Relaxed structures: F-43m SiC(110) on Pnma LaRhO3(100)

3 cells of SiC(110) on 1 of LaRhO3(100), with [1-1-2] along [001]; the film is strained by +4.6% and +3.5% in the plane and −1.0% along its normal. The learned potential PET-MAD placed the film on the substrate, for up to three pairs of terminations. DFT then relaxed up to 6 Å on each side of the interface, with the rest of the substrate held and the rest of the film rigid, and the same atoms of each slab alone.

The interface (36 C, 16 La, 48 O, 16 Rh and 36 Si atoms), relaxed in r2SCAN+rVV10:
152
Lattice="5.5137 0 0 0 7.8813 0 0 0 53.76" pbc="T T F"
O 0.769 3.782 6.908
O 4.546 7.867 6.92
O 2.494 1.834 7.603
La 5.409 5.768 7.731
La 5.453 1.83 7.999
O 3.092 5.752 8.032
Rh 2.888 7.808 7.991
Rh 2.443 3.696 8.054
O 1.068 7.503 8.999
O 1.229 4.506 9.348
O 4.052 3.386 9.408
O 3.78 0.299 9.732
O 0.588 1.946 10.475
La 2.694 5.976 10.508
Rh 0.016 0.002 10.731
Rh 0.024 3.881 10.774
O 5.002 5.882 10.884
La 2.872 2.018 11.091
O 1.663 7.54 11.924
O 1.665 4.33 11.954
O 4.436 0.39 12.484
O 4.436 3.55 12.484
La 0.083 5.911 13.283
O 2.22 1.97 13.499
Rh 2.757 0 13.63
Rh 2.757 3.941 13.63
O 3.294 5.911 13.761
La 5.431 1.97 13.977
O 1.078 4.331 14.776
O 1.078 7.491 14.776
O 3.834 0.39 15.345
O 3.834 3.55 15.345
La 2.674 5.911 16.143
O 0.537 1.97 16.36
Rh 0 0 16.491
Rh 0 3.941 16.491
O 4.977 5.911 16.621
La 2.84 1.97 16.838
O 1.679 4.331 17.636
O 1.679 7.491 17.636
O 4.436 0.39 18.205
O 4.436 3.55 18.205
La 0.083 5.911 19.004
O 2.22 1.97 19.22
Rh 2.757 0 19.351
Rh 2.757 3.941 19.351
O 3.294 5.911 19.482
La 5.431 1.97 19.698
O 1.078 4.331 20.497
O 1.078 7.491 20.497
O 3.834 0.39 21.065
O 3.834 3.55 21.065
La 2.674 5.911 21.864
O 0.537 1.97 22.081
Rh 0 0 22.211
Rh 0 3.941 22.211
O 4.977 5.911 22.342
La 2.84 1.97 22.558
O 1.679 4.331 23.357
O 1.679 7.491 23.357
O 4.453 0.361 23.923
O 4.452 3.559 23.908
La 0.1 5.891 24.782
O 2.231 1.968 24.947
Rh 2.739 0.018 25.031
Rh 2.799 3.903 25.08
O 3.268 5.905 25.111
La 5.372 1.945 25.413
O 1.042 7.741 26.13
O 1.284 3.926 26.536
O 4.001 3.469 26.666
O 3.731 0.382 26.838
O 5.246 5.947 27.359
La 2.685 5.954 27.445
La 2.432 2.011 27.9
Rh 5.372 7.793 28.028
Rh 5.457 4.191 28.196
O 5.449 2.028 28.762
O 1.671 7.561 28.92
O 3.696 4.595 29.014
C 1.111 4.903 30.113
C 4.846 7.613 30.208
Si 4.755 1.625 30.279
C 3.018 2.287 30.326
Si 1.048 6.851 30.302
Si 2.896 4.129 30.367
Si 2.043 1.595 31.718
C 0.233 2.296 31.719
Si 0.171 4.233 31.671
Si 3.834 6.854 31.655
C 2.039 7.507 31.742
C 3.863 4.919 31.758
Si 4.778 1.615 33.239
C 1.109 4.897 33.224
C 4.795 7.53 33.205
C 2.95 2.269 33.272
Si 2.941 4.235 33.275
Si 1.106 6.852 33.255
Si 2.027 1.609 34.777
C 0.197 2.27 34.767
Si 0.186 4.231 34.762
C 3.876 4.904 34.783
Si 3.861 6.865 34.753
C 2.032 7.527 34.775
Si 4.783 1.608 36.296
C 2.956 2.274 36.296
Si 2.945 4.235 36.296
C 1.118 4.901 36.296
Si 1.107 6.862 36.296
C 4.794 7.528 36.296
Si 2.026 1.608 37.819
C 0.2 2.274 37.819
Si 0.189 4.235 37.819
C 3.875 4.901 37.819
Si 3.864 6.862 37.819
C 2.037 7.528 37.819
Si 4.783 1.608 39.342
C 2.956 2.274 39.342
Si 2.945 4.235 39.342
C 1.118 4.901 39.342
Si 1.107 6.862 39.342
C 4.794 7.528 39.342
Si 2.026 1.608 40.865
C 0.2 2.274 40.865
Si 0.189 4.235 40.865
C 3.875 4.901 40.865
Si 3.864 6.862 40.865
C 2.037 7.528 40.865
Si 4.786 1.611 42.388
C 2.96 2.278 42.389
Si 2.948 4.238 42.388
C 1.122 4.905 42.389
Si 1.111 6.865 42.388
C 4.798 7.532 42.389
Si 2.023 1.607 43.891
C 0.194 2.272 43.911
Si 0.185 4.235 43.891
C 3.87 4.899 43.911
Si 3.861 6.862 43.891
C 2.032 7.526 43.911
Si 4.785 1.61 45.483
C 2.99 2.3 45.469
Si 2.947 4.237 45.483
C 1.153 4.928 45.469
Si 1.109 6.865 45.483
C 4.828 7.555 45.469
Si 1.846 1.477 46.679
Si 0.008 4.105 46.679
Si 3.684 6.732 46.679
C 0.278 2.335 46.865
C 3.954 4.962 46.865
C 2.116 7.589 46.865

The strained slab of F-43m SiC(110) alone (36 C and 36 Si atoms), relaxed in r2SCAN+rVV10:
72
Lattice="5.5137 0 0 0 7.8813 0 0 0 30.24" pbc="T T F"
C 3.025 2.315 6.815
C 1.187 4.941 6.816
C 4.863 7.569 6.816
Si 4.61 1.47 6.996
Si 2.772 4.097 6.996
Si 0.934 6.724 6.996
Si 2.026 1.595 8.203
C 0.23 2.283 8.227
Si 0.188 4.222 8.204
C 3.905 4.91 8.228
Si 3.864 6.849 8.203
C 2.067 7.537 8.228
Si 4.77 1.585 9.794
C 2.942 2.25 9.788
Si 2.932 4.212 9.795
C 1.104 4.877 9.788
Si 1.094 6.84 9.795
C 4.779 7.504 9.787
Si 2.025 1.594 11.306
C 0.197 2.259 11.307
Si 0.187 4.22 11.307
C 3.873 4.887 11.308
Si 3.863 6.848 11.306
C 2.035 7.514 11.308
Si 4.777 1.592 12.837
C 2.95 2.258 12.836
Si 2.939 4.219 12.837
C 1.112 4.885 12.836
Si 1.101 6.846 12.837
C 4.788 7.512 12.836
Si 2.02 1.592 14.36
C 0.193 2.258 14.359
Si 0.182 4.219 14.36
C 3.869 4.885 14.359
Si 3.858 6.846 14.36
C 2.031 7.512 14.359
Si 4.777 1.592 15.883
C 2.95 2.258 15.883
Si 2.939 4.219 15.883
C 1.112 4.885 15.883
Si 1.101 6.846 15.883
C 4.788 7.512 15.883
Si 2.02 1.592 17.406
C 0.193 2.258 17.406
Si 0.182 4.219 17.406
C 3.869 4.885 17.406
Si 3.858 6.846 17.406
C 2.031 7.512 17.406
Si 4.78 1.595 18.929
C 2.954 2.262 18.93
Si 2.942 4.222 18.929
C 1.116 4.889 18.93
Si 1.104 6.849 18.929
C 4.792 7.516 18.93
Si 2.017 1.591 20.432
Si 0.179 4.218 20.432
Si 3.855 6.845 20.432
C 0.188 2.256 20.451
C 3.864 4.883 20.451
C 2.026 7.51 20.451
Si 4.779 1.594 22.024
C 2.984 2.284 22.01
Si 2.941 4.221 22.024
C 1.147 4.911 22.01
Si 1.103 6.848 22.024
C 4.822 7.538 22.01
Si 1.84 1.461 23.219
Si 0.002 4.088 23.219
Si 3.678 6.715 23.219
C 0.272 2.318 23.406
C 3.948 4.945 23.406
C 2.11 7.573 23.406

The interface (36 C, 16 La, 48 O, 16 Rh and 36 Si atoms), relaxed in r2SCAN+rVV10:
152
Lattice="5.5137 0 0 0 7.8813 0 0 0 53.76" pbc="T T F"
O 4.577 0.152 6.904
O 4.574 3.784 6.905
La 5.465 5.908 7.546
O 2.372 1.965 7.716
Rh 2.915 0.082 7.954
Rh 2.913 3.846 7.955
O 3.226 5.907 7.997
La 5.485 1.969 8.058
O 1.098 4.309 8.99
O 1.102 7.502 8.993
O 3.773 0.321 9.723
O 3.771 3.627 9.726
La 2.617 5.912 10.382
O 0.523 1.97 10.473
Rh 0.001 0.001 10.698
Rh 0.002 3.937 10.699
O 4.974 5.91 10.854
La 2.795 1.972 11.117
O 1.662 4.318 11.89
O 1.657 7.504 11.895
O 4.436 0.39 12.453
O 4.436 3.55 12.453
La 0.083 5.911 13.251
O 2.22 1.97 13.468
Rh 2.757 0 13.598
Rh 2.757 3.941 13.598
O 3.294 5.911 13.729
La 5.431 1.97 13.946
O 1.078 4.331 14.744
O 1.078 7.491 14.744
O 3.834 0.39 15.313
O 3.834 3.55 15.313
La 2.674 5.911 16.112
O 0.537 1.97 16.328
Rh 0 0 16.459
Rh 0 3.941 16.459
O 4.977 5.911 16.59
La 2.84 1.97 16.806
O 1.679 4.331 17.605
O 1.679 7.491 17.605
O 4.436 0.39 18.173
O 4.436 3.55 18.173
La 0.083 5.911 18.972
O 2.22 1.97 19.189
Rh 2.757 0 19.319
Rh 2.757 3.941 19.319
O 3.294 5.911 19.45
La 5.431 1.97 19.666
O 1.078 4.331 20.465
O 1.078 7.491 20.465
O 3.834 0.39 21.034
O 3.834 3.55 21.034
La 2.674 5.911 21.832
O 0.537 1.97 22.049
Rh 0 0 22.18
Rh 0 3.941 22.18
O 4.977 5.911 22.31
La 2.84 1.97 22.527
O 1.679 4.331 23.326
O 1.679 7.491 23.326
O 4.447 0.404 23.884
O 4.439 3.531 23.886
La 0.055 5.946 24.749
Rh 2.714 0.024 25.004
O 2.167 1.975 24.966
Rh 2.731 3.921 25.013
O 3.221 5.913 25.039
La 5.334 1.97 25.426
O 1.051 4.188 26.121
O 1.11 7.703 26.205
O 3.77 0.424 26.743
O 3.81 3.517 26.83
La 2.609 5.938 27.361
O 5.014 5.873 27.464
La 2.49 1.927 27.957
Rh 5.448 4.042 28.087
Rh 5.086 7.678 28.219
O 0.135 1.933 28.676
O 1.867 4.213 28.854
O 1.362 7.349 29.013
C 1.811 6.766 30.249
C 3.47 1.551 30.323
Si 5.162 2.252 30.278
C 5.258 4.131 30.272
Si 3.637 7.591 30.258
Si 1.506 4.816 30.357
C 0.722 1.538 31.699
Si 2.528 2.21 31.741
Si 4.332 4.863 31.705
C 4.485 6.8 31.737
C 2.536 4.177 31.764
Si 0.782 7.484 31.754
Si 5.298 2.213 33.249
C 5.307 4.178 33.242
C 3.473 1.558 33.282
Si 1.623 4.844 33.282
C 1.686 6.804 33.272
Si 3.505 7.487 33.263
C 0.728 1.556 34.78
Si 2.557 2.216 34.795
C 2.564 4.179 34.795
Si 4.393 4.845 34.781
C 4.421 6.807 34.785
Si 0.734 7.477 34.789
C 3.492 1.555 36.314
Si 5.319 2.221 36.314
C 5.33 4.182 36.314
Si 1.643 4.848 36.314
C 1.654 6.809 36.314
Si 3.481 7.475 36.314
C 0.735 1.555 37.837
Si 2.562 2.221 37.837
C 2.573 4.182 37.837
Si 4.4 4.848 37.837
C 4.411 6.809 37.837
Si 0.724 7.475 37.837
C 3.492 1.555 39.36
Si 5.319 2.221 39.361
C 5.33 4.182 39.36
Si 1.643 4.848 39.361
C 1.654 6.809 39.36
Si 3.481 7.475 39.361
C 0.735 1.555 40.883
Si 2.562 2.221 40.884
C 2.573 4.182 40.883
Si 4.4 4.848 40.884
C 4.411 6.809 40.883
Si 0.724 7.475 40.884
C 3.496 1.551 42.407
Si 5.322 2.217 42.406
C 5.333 4.178 42.407
Si 1.646 4.845 42.406
C 1.658 6.805 42.407
Si 3.484 7.472 42.406
C 0.729 1.556 43.929
Si 2.559 2.221 43.909
C 2.567 4.184 43.929
Si 4.397 4.848 43.909
C 4.405 6.811 43.929
Si 0.721 7.475 43.909
C 3.526 1.528 45.487
Si 5.32 2.218 45.502
C 5.364 4.155 45.487
Si 1.645 4.845 45.502
C 1.688 6.782 45.487
Si 3.483 7.472 45.502
Si 2.381 2.351 46.697
Si 4.219 4.978 46.697
Si 0.543 7.605 46.697
C 0.814 1.494 46.884
C 2.651 4.121 46.884
C 4.489 6.748 46.884
